Relaxed structures from a DFT study of Al on Cd's site at the I2 stacking fault on (0001) in CdS (P63mc)

They can include metastable forms and reference structures, such as a clean host or a free molecule. Learned potentials proposed many of the starting structures, and made any amorphous part.

A guest at one site (AlCd95S96, charge +1), relaxed in r2SCAN:
192
Lattice="12.4917 -7.2121 0 0 14.4242 0 -2.082 -1.202 27.0713" pbc="T T T"
Cd 10.41 -3.606 -0.001
Cd 4.163 0 0
Cd 2.082 3.604 0
Cd 6.247 3.606 0.002
Cd 10.412 3.604 0.004
Cd 8.328 7.214 0.004
Cd 2.082 10.817 -0.001
S 0.003 0.001 2.544
S 8.329 0.001 2.549
S 4.166 7.211 2.549
S 6.249 -3.608 2.551
S 10.409 -3.605 2.553
S 4.165 0.001 2.553
S 2.083 3.606 2.553
S 6.247 3.606 2.555
S 10.414 3.606 2.556
S 0 7.215 2.551
S 8.331 7.215 2.556
S 2.082 10.816 2.553
Cd 10.417 -6.01 3.382
Cd 4.166 -2.405 3.376
Cd 8.327 -2.4 3.382
Cd 2.082 1.201 3.379
Cd 6.248 1.201 3.38
Cd 10.408 1.201 3.384
Cd 0 4.81 3.376
Cd 4.165 4.81 3.379
Cd 8.331 4.809 3.379
Cd 2.085 8.411 3.382
Cd 6.244 8.412 3.384
Cd 0.004 12.026 3.382
S 10.424 -6.011 5.941
S 4.165 -2.404 5.935
S 8.325 -2.392 5.941
S 2.085 1.204 5.939
S 6.246 1.204 5.939
S 10.399 1.201 5.943
S 0 4.81 5.935
S 4.165 4.807 5.939
S 8.33 4.81 5.937
S 2.091 8.406 5.941
S 6.239 8.406 5.943
S 0.006 12.033 5.941
Cd 10.406 -3.603 6.749
Cd 10.417 3.609 6.75
Cd 8.334 7.217 6.75
Cd 2.082 10.813 6.749
Cd 6.248 -3.61 6.75
Cd 0.012 0.007 6.789
Cd 4.165 -0.001 6.751
Cd 8.319 0.007 6.789
Cd 2.082 3.608 6.751
Cd 6.248 3.608 6.752
Cd -0.003 7.216 6.75
Cd 4.165 7.201 6.789
S 6.246 -3.624 9.31
S 10.394 -3.595 9.309
S 4.165 -0.013 9.321
S 2.07 3.614 9.321
S 6.259 3.614 9.322
S 10.428 3.617 9.31
S -0.016 7.223 9.31
S 8.346 7.223 9.31
S 2.083 10.8 9.309
S 0.039 0.023 9.36
S 8.291 0.023 9.36
S 4.165 7.17 9.36
Cd 10.421 -5.995 10.138
Cd 4.164 -2.43 10.119
Cd 8.311 -2.401 10.138
Cd 2.125 1.227 10.149
Cd 6.205 1.227 10.149
Cd 10.4 1.217 10.138
Cd -0.023 4.822 10.119
Cd 4.164 4.761 10.149
Cd 8.352 4.823 10.119
Cd 2.076 8.399 10.138
Cd 6.253 8.399 10.138
Cd 0.018 12.024 10.138
S 10.451 -5.992 12.696
S 4.164 -2.413 12.676
S 8.292 -2.377 12.696
S 10.369 1.22 12.696
S -0.008 4.813 12.676
S 8.336 4.813 12.676
S 2.087 8.371 12.696
S 6.241 8.37 12.696
S 0.036 12.047 12.696
S 2.287 1.321 12.778
S 6.04 1.321 12.778
S 4.164 4.571 12.778
Cd 8.328 -4.808 13.515
Cd 2.121 -1.192 13.543
Cd 6.207 -1.192 13.543
Cd 10.395 -1.193 13.525
Cd 0.029 2.433 13.543
Al 4.164 2.404 13.537
Cd 8.3 2.433 13.543
Cd 2.071 5.972 13.543
Cd 6.257 5.972 13.543
Cd 10.425 6.019 13.525
Cd 0 9.617 13.516
Cd 4.164 9.599 13.525
S 4.163 2.404 15.83
S 8.326 -4.809 16.062
S 2.071 -1.191 16.074
S 6.254 -1.192 16.074
S 10.42 -1.209 16.067
S 0.003 2.389 16.074
S 8.322 2.389 16.074
S 2.095 6.013 16.074
S 6.23 6.013 16.074
S 10.396 6.002 16.068
S -0.001 9.616 16.063
S 4.162 9.629 16.068
Cd 6.249 -3.607 16.921
Cd 10.406 -3.611 16.92
Cd -0.025 -0.014 16.933
Cd 4.163 -0.006 16.877
Cd 8.349 -0.014 16.933
Cd 2.075 3.609 16.877
Cd 6.251 3.609 16.877
Cd 10.411 3.602 16.92
Cd 0 7.216 16.921
Cd 4.162 7.238 16.933
Cd 8.325 7.216 16.921
Cd 2.076 10.817 16.92
S 4.162 0.022 19.412
S 2.1 3.593 19.412
S 6.224 3.593 19.412
S 6.244 -3.604 19.459
S 10.411 -3.609 19.458
S -0.004 -0.003 19.466
S 8.328 -0.003 19.466
S 10.404 3.603 19.459
S 0.001 7.209 19.459
S 4.162 7.213 19.466
S 8.323 7.209 19.459
S 2.08 10.82 19.458
Cd 8.326 -4.809 20.306
Cd 2.09 -1.196 20.29
Cd 6.234 -1.196 20.291
Cd 10.412 -1.206 20.31
Cd 0.009 2.408 20.29
Cd 4.162 2.403 20.322
Cd 8.314 2.408 20.291
Cd 2.081 5.996 20.291
Cd 6.243 5.996 20.291
Cd 10.404 6.006 20.31
Cd -0.002 9.615 20.306
Cd 4.162 9.619 20.31
S 8.327 -4.809 22.848
S 2.087 -1.201 22.834
S 6.24 -1.2 22.835
S 0.004 2.406 22.834
S 8.321 2.406 22.835
S 2.081 6.003 22.835
S 6.245 6.002 22.835
S -0.001 9.615 22.848
S 10.409 -1.203 22.85
S 4.164 2.403 22.852
S 10.409 6.009 22.851
S 4.163 9.615 22.85
Cd 6.246 -3.603 23.685
Cd 10.412 -3.61 23.687
Cd 0.004 0.001 23.678
Cd 4.163 -0.004 23.694
Cd 8.323 0.002 23.68
Cd 2.079 3.606 23.694
Cd 6.248 3.606 23.697
Cd 10.406 3.601 23.685
Cd 0.003 7.209 23.685
Cd 4.164 7.206 23.68
Cd 8.322 7.209 23.685
Cd 2.081 10.821 23.687
S 6.247 -3.605 26.233
S 10.411 -3.607 26.235
S 0.002 0 26.227
S 4.164 0 26.238
S 8.328 0.001 26.229
S 2.083 3.605 26.238
S 6.248 3.606 26.241
S 10.409 3.603 26.233
S 0.002 7.211 26.233
S 4.166 7.211 26.229
S 8.326 7.212 26.233
S 2.082 10.819 26.235
Cd 4.165 -4.81 27.068
Cd -2.081 -1.202 27.061
Cd 6.249 -1.202 27.068
Cd -2.082 6.011 27.068
Cd 2.084 6.011 27.068

A guest at one site (AlCd95S96, charge +1), relaxed in r2SCAN:
192
Lattice="12.4917 -7.2121 0 0 14.4242 0 -2.082 -1.202 27.0713" pbc="T T T"
Cd 6.245 -3.606 -0.001
Cd 10.412 -3.608 0.005
Cd 8.329 0.001 -0.001
Cd 6.244 3.605 0.008
Cd 10.413 3.605 -0.001
Cd 0 7.211 -0.001
Cd 4.166 7.211 -0.001
Cd 8.329 7.215 -0.001
Cd 2.082 10.82 0.005
S -0.006 -0.004 2.544
S 4.171 -0.004 2.546
S 2.082 3.614 2.546
S 6.24 -3.605 2.558
S 10.415 -3.609 2.565
S 8.324 0.005 2.558
S 6.241 3.603 2.568
S 10.417 3.607 2.558
S -0.002 7.206 2.558
S 4.167 7.206 2.558
S 8.332 7.218 2.558
S 2.082 10.824 2.565
Cd 2.082 1.202 3.322
Cd 10.415 -6.013 3.391
Cd 4.164 -2.399 3.391
Cd 8.326 -2.403 3.367
Cd 6.242 1.199 3.392
Cd 10.41 1.202 3.38
Cd 0.005 4.805 3.391
Cd 4.159 4.806 3.392
Cd 8.331 4.81 3.367
Cd 2.082 8.412 3.367
Cd 6.246 8.414 3.38
Cd 0 12.026 3.391
S 8.329 -2.405 5.928
S 2.081 1.202 5.89
S 10.409 1.202 5.941
S 8.326 4.807 5.928
S 2.082 8.415 5.928
S 6.246 8.414 5.942
S 10.428 -6.022 5.959
S 4.165 -2.382 5.96
S 6.227 1.19 5.96
S 0.019 4.798 5.959
S 4.144 4.798 5.96
S -0.002 12.042 5.959
Cd 10.407 -3.605 6.742
Cd 6.248 3.607 6.742
Cd 2.081 10.816 6.742
Cd 6.25 -3.604 6.758
Cd 0.032 0.019 6.764
Cd 4.131 0.018 6.763
Cd 8.328 -0.005 6.758
Cd 2.081 3.569 6.763
Cd 10.405 3.608 6.758
Cd 0.003 7.215 6.758
Cd 4.16 7.215 6.758
Cd 8.327 7.208 6.758
S 6.214 -3.578 9.314
S 10.402 -3.602 9.299
S 8.287 0.012 9.315
S 6.252 3.61 9.299
S 10.44 3.634 9.314
S 0.008 7.171 9.314
S 4.154 7.171 9.315
S 8.367 7.225 9.314
S 2.081 10.81 9.299
S 0.204 0.118 9.388
S 3.958 0.119 9.388
S 2.081 3.369 9.388
Cd 8.316 -2.398 10.147
Al 2.081 1.202 10.144
Cd 10.409 1.202 10.126
Cd 8.338 4.814 10.147
Cd 2.081 8.401 10.147
Cd 6.245 8.414 10.126
Cd 10.436 -5.985 10.153
Cd 4.127 -2.393 10.153
Cd 6.217 1.227 10.153
Cd -0.009 4.772 10.153
Cd 4.171 4.771 10.153
Cd 0.034 12.031 10.153
S 2.082 1.202 12.436
S 10.415 -6.027 12.686
S 4.176 -2.391 12.685
S 8.342 -2.413 12.689
S 6.24 1.185 12.685
S 10.41 1.202 12.674
S 0.018 4.812 12.686
S 4.147 4.812 12.685
S 8.313 4.799 12.689
S 2.082 8.431 12.689
S 6.246 8.414 12.674
S -0.012 12.033 12.685
Cd 8.327 -4.817 13.533
Cd 2.082 -1.21 13.484
Cd 6.27 -1.216 13.548
Cd 10.416 -1.197 13.533
Cd -0.005 2.407 13.484
Cd 4.17 2.407 13.484
Cd 8.329 2.395 13.533
Cd 2.082 6.037 13.548
Cd 6.239 6.015 13.533
Cd 10.386 5.996 13.549
Cd -0.008 9.619 13.533
Cd 4.172 9.619 13.533
S 2.083 -1.175 16.02
S 0.025 2.39 16.02
S 4.141 2.39 16.019
S 8.337 -4.817 16.072
S 6.254 -1.206 16.082
S 10.422 -1.205 16.072
S 8.32 2.395 16.072
S 2.083 6.018 16.082
S 6.235 6.007 16.072
S 10.403 6.006 16.083
S -0.002 9.627 16.072
S 4.167 9.627 16.072
Cd 6.258 -3.612 16.927
Cd 10.431 -3.618 16.899
Cd -0.003 -0.002 16.912
Cd 4.168 -0.003 16.912
Cd 8.339 -0.007 16.928
Cd 2.083 3.61 16.912
Cd 6.226 3.594 16.898
Cd 10.399 3.6 16.928
Cd 0.001 7.224 16.927
Cd 4.164 7.224 16.928
Cd 8.318 7.205 16.928
Cd 2.083 10.842 16.899
S 10.419 -3.61 19.446
S 6.24 3.601 19.444
S 2.084 10.827 19.445
S 6.25 -3.607 19.467
S 0.003 0.001 19.452
S 4.164 0.001 19.453
S 8.332 -0.002 19.469
S 2.083 3.604 19.453
S 10.408 3.605 19.469
S 0.002 7.215 19.467
S 4.165 7.215 19.469
S 8.326 7.209 19.469
Cd 8.336 -4.807 20.301
Cd 2.084 -1.2 20.304
Cd 6.246 -1.202 20.303
Cd 10.415 -1.208 20.303
Cd 0.004 2.403 20.304
Cd 4.164 2.403 20.303
Cd 8.321 2.405 20.303
Cd 2.083 6.008 20.303
Cd 6.244 6.002 20.303
Cd 10.413 6.011 20.302
Cd 0.006 9.621 20.3
Cd 4.162 9.622 20.303
S 8.33 -4.806 22.849
S 4.166 2.405 22.849
S 0.003 9.616 22.848
S 2.084 -1.201 22.851
S 6.247 -1.203 22.851
S 10.413 -1.203 22.851
S 0.002 2.404 22.851
S 8.325 2.405 22.851
S 2.083 6.01 22.851
S 6.246 6.006 22.851
S 10.412 6.011 22.85
S 4.165 9.618 22.851
Cd 6.248 -3.606 23.69
Cd 10.411 -3.606 23.687
Cd 0.002 0 23.688
Cd 4.166 0.001 23.686
Cd 8.33 0 23.686
Cd 2.085 3.606 23.686
Cd 6.246 3.605 23.696
Cd 10.411 3.604 23.681
Cd 0.002 7.213 23.69
Cd 4.165 7.213 23.686
Cd 8.328 7.213 23.681
Cd 2.083 10.818 23.687
S 6.248 -3.607 26.245
S 10.408 -3.606 26.239
S 0.001 0 26.241
S 4.167 0.003 26.239
S 8.329 0 26.24
S 2.086 3.607 26.239
S 6.245 3.605 26.249
S 10.412 3.603 26.235
S 0.001 7.214 26.245
S 4.165 7.212 26.24
S 8.326 7.215 26.235
S 2.082 10.815 26.239
Cd 2.087 -1.204 27.059
Cd 0.001 2.409 27.059
Cd 10.405 6.007 27.056

A guest at one site (AlCd95S96, charge +1), relaxed in r2SCAN:
192
Lattice="12.4917 -7.2121 0 0 14.4242 0 -2.082 -1.202 27.0713" pbc="T T T"
Cd 4.167 -0.001 0.008
Cd 8.325 0.002 0
Cd 2.083 3.609 0.008
Cd 4.165 7.208 0
Cd 12.49 7.211 0.01
S 6.244 -3.605 2.543
S 10.411 -3.608 2.541
S 8.327 0.001 2.548
S 6.246 3.606 2.539
S 10.413 3.606 2.545
S 0 7.209 2.543
S 4.165 7.21 2.548
S 8.33 7.214 2.545
S 2.081 10.819 2.54
S 0 0 2.554
S 4.164 0.001 2.552
S 2.083 3.605 2.551
Cd 10.409 -6.008 3.387
Cd 4.162 -2.406 3.382
Cd 8.328 -2.406 3.377
Cd 2.083 1.202 3.389
Cd 6.246 1.205 3.384
Cd 10.412 1.202 3.38
Cd -0.002 4.807 3.382
Cd 4.168 4.806 3.384
Cd 8.329 4.808 3.375
Cd 2.081 8.415 3.377
Cd 6.248 8.416 3.38
Cd 0.002 12.018 3.387
S 10.41 -6.01 5.939
S 4.161 -2.403 5.933
S 8.327 -2.409 5.931
S 2.083 1.202 5.941
S 6.244 1.206 5.936
S 10.415 1.202 5.933
S 0 4.805 5.933
S 4.167 4.804 5.936
S 8.331 4.809 5.928
S 2.078 8.415 5.931
S 6.249 8.418 5.933
S 0.001 12.019 5.939
Cd 8.329 -0.001 6.747
Cd 4.164 7.213 6.747
Cd 6.241 -3.603 6.767
Cd 10.41 -3.605 6.767
Cd 0 0 6.765
Cd 4.166 -0.002 6.767
Cd 2.082 3.608 6.767
Cd 6.254 3.61 6.769
Cd 10.408 3.606 6.764
Cd 0.001 7.206 6.767
Cd 8.327 7.21 6.764
Cd 2.084 10.817 6.767
S 6.229 -3.596 9.326
S 10.408 -3.605 9.326
S 0 0 9.326
S 4.167 0 9.326
S 8.329 0 9.303
S 2.084 3.608 9.326
S 6.264 3.616 9.327
S 10.41 3.604 9.324
S 0.001 7.192 9.326
S 4.164 7.212 9.303
S 8.326 7.212 9.324
S 2.083 10.815 9.326
Cd 10.408 -6.009 10.135
Cd 8.32 -2.4 10.129
Cd 2.084 1.203 10.135
Cd 6.255 1.206 10.129
Cd 10.411 1.193 10.128
Cd 4.173 4.813 10.129
Cd 2.082 8.404 10.129
Cd 6.239 8.419 10.128
Cd 0 12.017 10.135
Cd 4.151 -2.397 10.17
Cd 0 4.793 10.17
Cd 8.342 4.816 10.171
S 10.398 -6.003 12.706
S 4.127 -2.383 12.743
S 8.31 -2.393 12.69
S 2.094 1.208 12.707
S 6.265 1.212 12.69
S 10.409 1.181 12.689
S 0 4.764 12.742
S 4.182 4.819 12.69
S 8.367 4.83 12.743
S 2.084 8.392 12.69
S 6.228 8.424 12.689
S 0 12.006 12.706
Cd 8.303 -4.794 13.5
Cd 2.042 -1.179 13.539
Cd 6.235 -1.187 13.526
Cd 10.403 -1.219 13.525
Cd 0.001 2.357 13.539
Cd 4.19 2.418 13.5
Cd 8.347 2.406 13.525
Cd 2.089 5.993 13.526
Cd 6.258 6.025 13.525
Cd 10.451 6.034 13.539
Cd 0 9.586 13.5
Cd 4.146 9.618 13.525
S 8.315 -4.8 16.057
S 6.204 -1.182 16.083
S 10.414 -1.249 16.083
S 4.178 2.412 16.056
S 8.367 2.431 16.083
S 2.078 5.963 16.083
S 6.289 6.03 16.083
S 0.001 9.6 16.057
S 4.126 9.643 16.083
S 1.877 -1.083 16.167
S 0 2.167 16.167
S 10.616 6.129 16.167
Cd 6.229 -3.596 16.913
Cd 10.394 -3.648 16.931
Al 0.001 0 16.929
Cd 4.137 0.036 16.931
Cd 8.328 0 16.903
Cd 2.099 3.564 16.931
Cd 6.264 3.616 16.913
Cd 10.455 3.613 16.93
Cd 0 7.192 16.913
Cd 4.164 7.212 16.903
Cd 8.356 7.247 16.93
Cd 2.038 10.825 16.931
S 0 0 19.222
S 8.328 0 19.449
S 4.164 7.212 19.449
S 6.243 -3.604 19.455
S 10.406 -3.613 19.461
S 4.16 0.008 19.462
S 2.087 3.598 19.461
S 6.25 3.608 19.455
S 10.419 3.605 19.461
S 0 7.208 19.455
S 8.332 7.22 19.461
S 2.074 10.818 19.462
Cd 8.315 -4.8 20.317
Cd 2.086 -1.204 20.264
Cd 6.251 -1.203 20.302
Cd 10.408 -1.197 20.303
Cd 0 2.409 20.265
Cd 4.178 2.412 20.318
Cd 8.325 2.4 20.302
Cd 2.084 6.015 20.302
Cd 6.241 6.009 20.302
Cd 10.405 6.007 20.266
Cd 0.001 9.6 20.317
Cd 4.167 9.612 20.303
S 8.327 -4.808 22.85
S 2.063 -1.191 22.798
S 6.243 -1.201 22.841
S 10.411 -1.205 22.842
S 0.001 2.381 22.799
S 8.331 2.406 22.841
S 2.082 6.007 22.841
S 6.249 6.011 22.841
S 10.43 6.022 22.799
S 0 9.615 22.85
S 4.162 9.618 22.842
S 4.165 2.405 22.85
Cd 6.243 -3.604 23.693
Cd 10.42 -3.612 23.675
Cd 0.001 0 23.708
Cd 4.154 -0.006 23.675
Cd 8.328 0 23.689
Cd 2.072 3.6 23.675
Cd 6.25 3.608 23.692
Cd 10.41 3.618 23.675
Cd 0.001 7.208 23.693
Cd 4.164 7.212 23.689
Cd 8.339 7.206 23.675
Cd 2.082 10.83 23.675
S 6.247 -3.606 26.233
S 10.416 -3.61 26.219
S 0 0 26.237
S 4.159 -0.004 26.219
S 8.328 0 26.231
S 2.077 3.604 26.219
S 6.247 3.606 26.233
S 10.41 3.613 26.219
S 0.001 7.212 26.234
S 4.164 7.212 26.231
S 8.334 7.209 26.219
S 2.082 10.825 26.219
Cd 4.161 -4.807 27.067
Cd 8.332 -4.811 27.063
Cd 4.16 2.402 27.061
Cd 8.332 2.405 27.068
Cd -2.082 6.006 27.067
Cd 6.25 6.013 27.068
Cd 0 9.621 27.063

A guest at one site (AlCd95S96, charge +1), relaxed in r2SCAN:
192
Lattice="12.4917 -7.2121 0 0 14.4242 0 -2.082 -1.202 27.0713" pbc="T T T"
Cd 10.399 -3.599 0.011
Cd 12.489 0.005 -0.002
Cd 6.258 3.613 0.011
Cd 10.408 3.602 -0.002
Cd 8.323 7.213 -0.002
Cd 2.082 10.805 0.011
Cd 6.249 10.814 -0.002
S 6.244 -3.604 2.537
S 10.41 -3.605 2.544
S 0.021 0.012 2.492
S 4.144 0.012 2.492
S 8.325 0.002 2.536
S 2.083 3.583 2.492
S 6.247 3.607 2.544
S 10.413 3.608 2.537
S 0.001 7.209 2.537
S 4.164 7.209 2.536
S 8.331 7.214 2.537
S 2.083 10.818 2.544
Cd 10.421 -6.015 3.37
Cd 4.164 -2.391 3.37
Cd 8.325 -2.401 3.386
Cd 2.083 1.202 3.403
Cd 6.236 1.197 3.37
Cd 10.41 1.202 3.384
Cd 0.011 4.802 3.37
Cd 4.154 4.802 3.37
Cd 8.331 4.81 3.386
Cd 2.083 8.411 3.386
Cd 6.246 8.414 3.384
Cd 0.001 12.033 3.37
S 10.416 -6.013 5.913
S 4.165 -2.397 5.914
S 8.329 -2.403 5.927
S 2.083 1.202 5.932
S 6.242 1.198 5.913
S 10.41 1.202 5.926
S 0.006 4.805 5.914
S 4.159 4.806 5.913
S 8.328 4.808 5.928
S 2.083 8.414 5.927
S 6.246 8.414 5.926
S 0 12.027 5.914
Cd 6.244 -3.605 6.762
Cd 10.414 -3.608 6.757
Cd -0.002 -0.001 6.774
Cd 4.168 -0.001 6.774
Cd 8.325 0.002 6.766
Cd 2.083 3.61 6.774
Cd 6.242 3.603 6.757
Cd 10.414 3.607 6.763
Cd 0 7.209 6.763
Cd 4.165 7.208 6.766
Cd 8.331 7.215 6.763
Cd 2.083 10.823 6.757
S 6.247 -3.607 9.31
S 10.411 -3.605 9.307
S 0.001 0 9.318
S 4.166 0 9.318
S 8.327 0.001 9.315
S 2.083 3.607 9.318
S 6.244 3.605 9.306
S 10.412 3.606 9.311
S 0 7.213 9.31
S 4.165 7.21 9.315
S 8.329 7.213 9.311
S 2.083 10.818 9.307
Cd 10.408 -6.007 10.146
Cd 4.165 -2.407 10.145
Cd 8.329 -2.405 10.146
Cd 2.084 1.203 10.149
Cd 10.411 1.202 10.148
Cd -0.002 4.81 10.145
Cd 8.326 4.807 10.139
Cd 2.082 8.415 10.146
Cd 6.247 8.415 10.148
Cd 0.002 12.017 10.146
Cd 6.247 1.205 10.152
Cd 4.167 4.807 10.152
S 10.409 -6.009 12.7
S 4.168 -2.407 12.698
S 8.327 -2.406 12.701
S 2.084 1.202 12.703
S 6.246 1.205 12.706
S 10.413 1.201 12.703
S 0 4.813 12.698
S 4.167 4.806 12.706
S 8.325 4.806 12.693
S 2.08 8.413 12.701
S 6.247 8.417 12.703
S 0.001 12.018 12.7
Cd 8.329 -4.808 13.54
Cd 2.087 -1.205 13.522
Cd 6.247 -1.2 13.533
Cd 10.407 -1.204 13.533
Cd 0 2.409 13.522
Cd 4.163 2.403 13.543
Cd 8.332 2.404 13.533
Cd 2.084 6.009 13.533
Cd 6.249 6.013 13.533
Cd 10.406 6.007 13.519
Cd 0.001 9.617 13.54
Cd 4.162 9.614 13.533
S 8.332 -4.81 16.101
S 2.088 -1.206 16.081
S 6.243 -1.197 16.092
S 10.407 -1.208 16.093
S 0 2.41 16.081
S 4.16 2.402 16.103
S 8.335 2.405 16.093
S 2.085 6.004 16.092
S 6.251 6.015 16.093
S 10.405 6.007 16.079
S 0.001 9.621 16.101
S 4.158 9.616 16.093
Cd 6.244 -3.605 16.906
Cd 10.415 -3.609 16.929
Cd 0 -0.001 16.865
Cd 4.159 -0.004 16.93
Cd 8.328 0 16.918
Cd 2.077 3.603 16.93
Cd 6.249 3.608 16.907
Cd 10.41 3.613 16.929
Cd 0 7.209 16.906
Cd 4.164 7.212 16.918
Cd 8.334 7.209 16.929
Cd 2.083 10.824 16.93
S 0 0 19.433
S 6.245 -3.605 19.466
S 10.43 -3.616 19.498
S 4.145 -0.013 19.498
S 8.328 0 19.48
S 2.062 3.596 19.498
S 6.248 3.607 19.467
S 10.409 3.629 19.497
S 0 7.21 19.466
S 4.164 7.212 19.48
S 8.347 7.199 19.497
S 2.084 10.84 19.498
Cd 8.324 -4.806 20.274
Cd 2.05 -1.184 20.305
Cd 6.247 -1.206 20.298
Cd 10.412 -1.2 20.297
Cd 0 2.367 20.304
Cd 4.168 2.406 20.274
Cd 8.325 2.405 20.297
Cd 2.08 6.012 20.298
Cd 6.246 6.007 20.297
Cd 10.442 6.028 20.305
Cd 0 9.612 20.274
Cd 4.167 9.617 20.297
S 8.316 -4.801 22.83
S 4.176 2.411 22.83
S 0 9.603 22.83
S 6.204 -1.186 22.854
S 10.417 -1.246 22.853
S 1.877 -1.083 22.93
S 0 2.167 22.929
S 8.363 2.433 22.853
S 2.075 5.966 22.854
S 6.288 6.026 22.853
S 10.615 6.129 22.93
S 4.129 9.645 22.853
Cd 6.232 -3.598 23.684
Cd 10.395 -3.646 23.694
Al 0 0 23.688
Cd 4.136 0.033 23.694
Cd 8.328 0 23.666
Cd 2.097 3.566 23.694
Cd 6.26 3.614 23.684
Cd 10.452 3.614 23.694
Cd 0 7.196 23.684
Cd 4.164 7.212 23.666
Cd 8.355 7.245 23.694
Cd 2.04 10.826 23.694
S 0 0 25.982
S 6.243 -3.604 26.225
S 10.406 -3.613 26.225
S 4.16 0.007 26.225
S 8.328 0 26.213
S 2.086 3.599 26.225
S 6.249 3.608 26.225
S 10.418 3.607 26.226
S 0 7.209 26.225
S 4.164 7.212 26.213
S 8.332 7.219 26.226
S 2.074 10.819 26.226
Cd 2.086 -1.204 27.029
Cd 0 2.409 27.03
Cd 10.406 6.008 27.03
Cd 6.251 -1.201 27.068
Cd 2.085 6.015 27.068
